Relaxed structures: P-62m TaN(11-20) on P63/mmc BaAgSb(11-20)

3 cells of TaN(11-20) on 1 of BaAgSb(11-20), with [0001] along [1-100]; the film is strained by +2.4% and −3.7% in the plane and +0.1% along its normal. The learned potential PET-MAD placed the film on the substrate, for up to three pairs of terminations. DFT then relaxed up to 6 Å on each side of the interface, with the rest of the substrate held and the rest of the film rigid, and the same atoms of each slab alone.

The strained slab of P-62m TaN(11-20) alone (45 N and 45 Ta atoms), relaxed in r2SCAN+rVV10:
90
Lattice="8.3902 0 0 0 9.2083 0 0 0 25.6" pbc="T T F"
N 0.413 0.842 7.086
N 3.21 0.842 7.086
N 6.007 0.842 7.086
N 0.413 6.499 7.085
N 3.21 6.499 7.085
N 6.007 6.499 7.085
N 0.414 3.67 7.457
N 3.21 3.67 7.457
N 6.007 3.67 7.457
Ta 1.812 2.106 7.915
Ta 4.608 2.106 7.915
Ta 7.405 2.106 7.915
Ta 1.812 5.236 7.915
Ta 4.608 5.236 7.915
Ta 7.405 5.236 7.915
Ta 0.413 8.274 7.929
Ta 3.21 8.274 7.929
Ta 6.007 8.274 7.929
N 0.414 1.873 9.58
N 3.21 1.873 9.58
N 6.007 1.873 9.58
N 0.413 5.468 9.579
N 3.21 5.468 9.579
N 6.007 5.468 9.579
N 0.413 8.275 10.005
N 3.21 8.275 10.005
N 6.007 8.275 10.005
Ta 1.812 0.595 10.565
Ta 4.609 0.595 10.565
Ta 7.406 0.595 10.565
Ta 0.414 3.671 10.554
Ta 3.21 3.671 10.554
Ta 6.007 3.671 10.554
Ta 1.812 6.746 10.565
Ta 4.608 6.746 10.565
Ta 7.405 6.746 10.565
N 0.414 0.843 12.161
N 3.211 0.843 12.161
N 6.008 0.843 12.161
N 0.413 6.498 12.16
N 3.209 6.498 12.16
N 6.006 6.498 12.16
N 0.414 3.671 12.61
N 3.21 3.671 12.61
N 6.007 3.671 12.61
Ta 1.812 2.135 13.164
Ta 4.609 2.135 13.164
Ta 7.405 2.135 13.164
Ta 1.812 5.206 13.166
Ta 4.609 5.206 13.166
Ta 7.406 5.206 13.166
Ta 0.413 8.274 13.169
Ta 3.21 8.274 13.169
Ta 6.007 8.274 13.169
N 0.414 1.917 14.791
N 3.211 1.917 14.791
N 6.007 1.917 14.791
N 0.415 5.426 14.791
N 3.212 5.426 14.791
N 6.008 5.426 14.791
N 0.415 8.28 15.175
N 3.211 8.28 15.175
N 6.008 8.28 15.175
Ta 1.814 0.594 15.734
Ta 4.61 0.594 15.734
Ta 7.407 0.594 15.734
Ta 1.814 6.754 15.732
Ta 4.61 6.754 15.732
Ta 7.407 6.754 15.732
Ta 0.412 3.674 15.877
Ta 3.209 3.674 15.877
Ta 6.006 3.674 15.877
N 0.416 0.716 17.349
N 3.212 0.716 17.349
N 6.009 0.716 17.349
N 0.413 6.643 17.347
N 3.21 6.643 17.347
N 6.007 6.643 17.347
Ta 1.812 2.127 18.196
Ta 4.609 2.127 18.196
Ta 7.406 2.127 18.196
N 0.414 3.676 18.248
N 3.211 3.676 18.248
N 6.008 3.676 18.248
Ta 1.81 5.229 18.192
Ta 4.607 5.229 18.192
Ta 7.403 5.229 18.192
Ta 0.415 8.282 18.508
Ta 3.211 8.282 18.508
Ta 6.008 8.282 18.508
